Relaxed structures: Fm-3m Al(100) on I-42m Cu2ZnSiTe4(001)

9 cells of Al(100) on 2 of Cu2ZnSiTe4(001), with [01-1] along [110]; the film is strained by −0.2% and −0.2% in the plane and +0.4% along its normal. The learned potential PET-MAD placed the film on the substrate, for up to three pairs of terminations. DFT then relaxed up to 6 Å on each side of the interface, with the rest of the substrate held and the rest of the film rigid, and the same atoms of each slab alone.

The interface (Al54Cu16Si8Te32Zn8), relaxed in r2SCAN+rVV10:
118
Lattice="5.952 5.952 0 -5.952 5.952 0 0 0 48" pbc="T T F"
Cu -2.992 5.987 6.993
Cu 2.96 5.987 6.993
Te -1.198 1.608 7.129
Te 1.218 4.357 7.13
Te -1.198 7.56 7.129
Te 1.218 10.309 7.13
Zn -2.978 8.921 8.631
Zn 2.974 8.921 8.631
Si -0.004 5.951 8.703
Si 5.948 5.951 8.703
Te -1.465 4.514 10.228
Te 4.487 4.514 10.228
Te -4.492 7.389 10.231
Te 1.46 7.389 10.231
Cu 0 2.976 11.658
Cu -2.976 5.952 11.658
Cu 2.976 5.952 11.658
Cu 0 8.928 11.658
Te -1.536 1.536 13.083
Te -4.416 4.416 13.083
Te 1.536 4.416 13.083
Te -1.536 7.488 13.083
Zn 0 0 14.619
Si -2.976 2.976 14.619
Si 2.976 2.976 14.619
Zn 0 5.952 14.619
Te 1.536 1.536 16.155
Te -1.536 4.416 16.155
Te 4.416 4.416 16.155
Te 1.536 7.488 16.155
Cu 0 2.976 17.581
Cu -2.976 5.952 17.581
Cu 2.976 5.952 17.581
Cu 0 8.928 17.581
Te -1.44 1.44 19.006
Te -4.512 4.512 19.006
Te 1.44 4.512 19.006
Te -1.44 7.392 19.006
Si 0 0 20.542
Zn -2.976 2.976 20.542
Zn 2.976 2.976 20.542
Si 0 5.952 20.542
Te 1.44 1.44 22.078
Te -1.44 4.512 22.078
Te 4.512 4.512 22.078
Te 1.44 7.392 22.078
Cu 0 2.976 23.503
Cu -2.976 5.952 23.503
Cu 2.976 5.952 23.503
Cu 0 8.928 23.503
Te -1.503 1.511 24.931
Te 1.55 4.404 24.895
Te -1.554 7.503 24.895
Te 1.499 10.398 24.931
Si -2.977 2.979 26.415
Zn -0.001 5.955 26.372
Si 2.974 2.978 26.486
Zn -0.001 0.004 26.589
Te -1.786 4.688 27.902
Te 1.776 7.231 27.905
Te 1.413 1.722 28.108
Te -1.423 10.196 28.105
Cu 0.059 3.693 29.41
Cu -0.061 8.245 29.413
Al -0.004 5.974 30.899
Al -1.975 3.926 30.987
Al 1.944 3.994 31.022
Al -3.945 5.967 31.033
Al 3.941 5.984 31.036
Al -1.949 7.954 31.023
Al 1.97 8.024 30.991
Al -0.062 1.929 31.103
Al 0.057 10.022 31.098
Al -1.952 5.971 32.943
Al 1.945 5.981 32.942
Al -0.003 0.023 33.034
Al 1.98 2.011 32.971
Al -3.955 4 33.024
Al 0.005 3.992 33.014
Al 3.966 3.988 32.97
Al -0.011 7.96 33.014
Al 3.948 7.952 33.025
Al -0.009 2.007 34.931
Al -1.994 3.996 34.931
Al 1.99 4.002 34.912
Al -3.959 5.976 34.917
Al -0.003 5.976 34.925
Al 3.952 5.977 34.917
Al -1.996 7.95 34.912
Al 1.988 7.957 34.931
Al 0.003 9.945 34.932
Al -0.003 0.024 36.952
Al -1.987 2.008 36.952
Al 1.981 2.008 36.952
Al -3.971 3.992 36.952
Al -0.003 3.992 36.952
Al 3.965 3.992 36.952
Al -1.987 5.976 36.952
Al 1.981 5.976 36.952
Al -0.003 7.96 36.952
Al -0.004 2.007 38.969
Al -1.988 3.991 38.969
Al 1.98 3.991 38.969
Al -3.972 5.975 38.969
Al -0.004 5.975 38.969
Al 3.964 5.975 38.969
Al -1.988 7.959 38.969
Al 1.98 7.959 38.969
Al -0.004 9.943 38.969
Al -0.002 0.022 41.002
Al -1.986 2.006 41.002
Al 1.982 2.006 41.002
Al -3.97 3.99 41.002
Al -0.002 3.99 41.002
Al 3.966 3.99 41.002
Al -1.986 5.974 41.002
Al 1.982 5.974 41.002
Al -0.002 7.958 41.002

The strained slab of Fm-3m Al(100) alone (Al54), relaxed in r2SCAN+rVV10:
54
Lattice="5.952 5.952 0 -5.952 5.952 0 0 0 24" pbc="T T F"
Al -0.003 2.012 7.122
Al -1.987 3.996 7.122
Al 1.981 3.996 7.122
Al -3.971 5.98 7.122
Al -0.003 5.98 7.122
Al 3.965 5.98 7.122
Al -1.987 7.964 7.122
Al 1.981 7.964 7.122
Al -0.003 9.948 7.122
Al -0.003 0.028 9.072
Al -1.987 2.012 9.072
Al 1.981 2.012 9.072
Al -3.971 3.996 9.072
Al -0.003 3.996 9.072
Al 3.965 3.996 9.072
Al -1.987 5.98 9.072
Al 1.981 5.98 9.072
Al -0.003 7.964 9.072
Al -0.003 2.012 10.982
Al -1.987 3.996 10.982
Al 1.981 3.996 10.982
Al -3.971 5.98 10.982
Al -0.003 5.98 10.982
Al 3.965 5.98 10.982
Al -1.987 7.964 10.982
Al 1.981 7.964 10.982
Al -0.003 9.948 10.982
Al -0.004 0.029 13.012
Al -1.988 2.013 13.012
Al 1.98 2.013 13.012
Al -3.972 3.997 13.012
Al -0.004 3.997 13.012
Al 3.964 3.997 13.012
Al -1.988 5.981 13.012
Al 1.98 5.981 13.012
Al -0.004 7.965 13.012
Al -0.004 2.012 15.029
Al -1.988 3.996 15.029
Al 1.98 3.996 15.029
Al -3.972 5.98 15.029
Al -0.004 5.98 15.029
Al 3.964 5.98 15.029
Al -1.988 7.964 15.029
Al 1.98 7.964 15.029
Al -0.004 9.948 15.029
Al -0.003 0.026 17.061
Al -1.987 2.01 17.061
Al 1.981 2.01 17.061
Al -3.971 3.994 17.061
Al -0.003 3.994 17.061
Al 3.965 3.994 17.061
Al -1.987 5.978 17.061
Al 1.981 5.978 17.061
Al -0.003 7.962 17.061
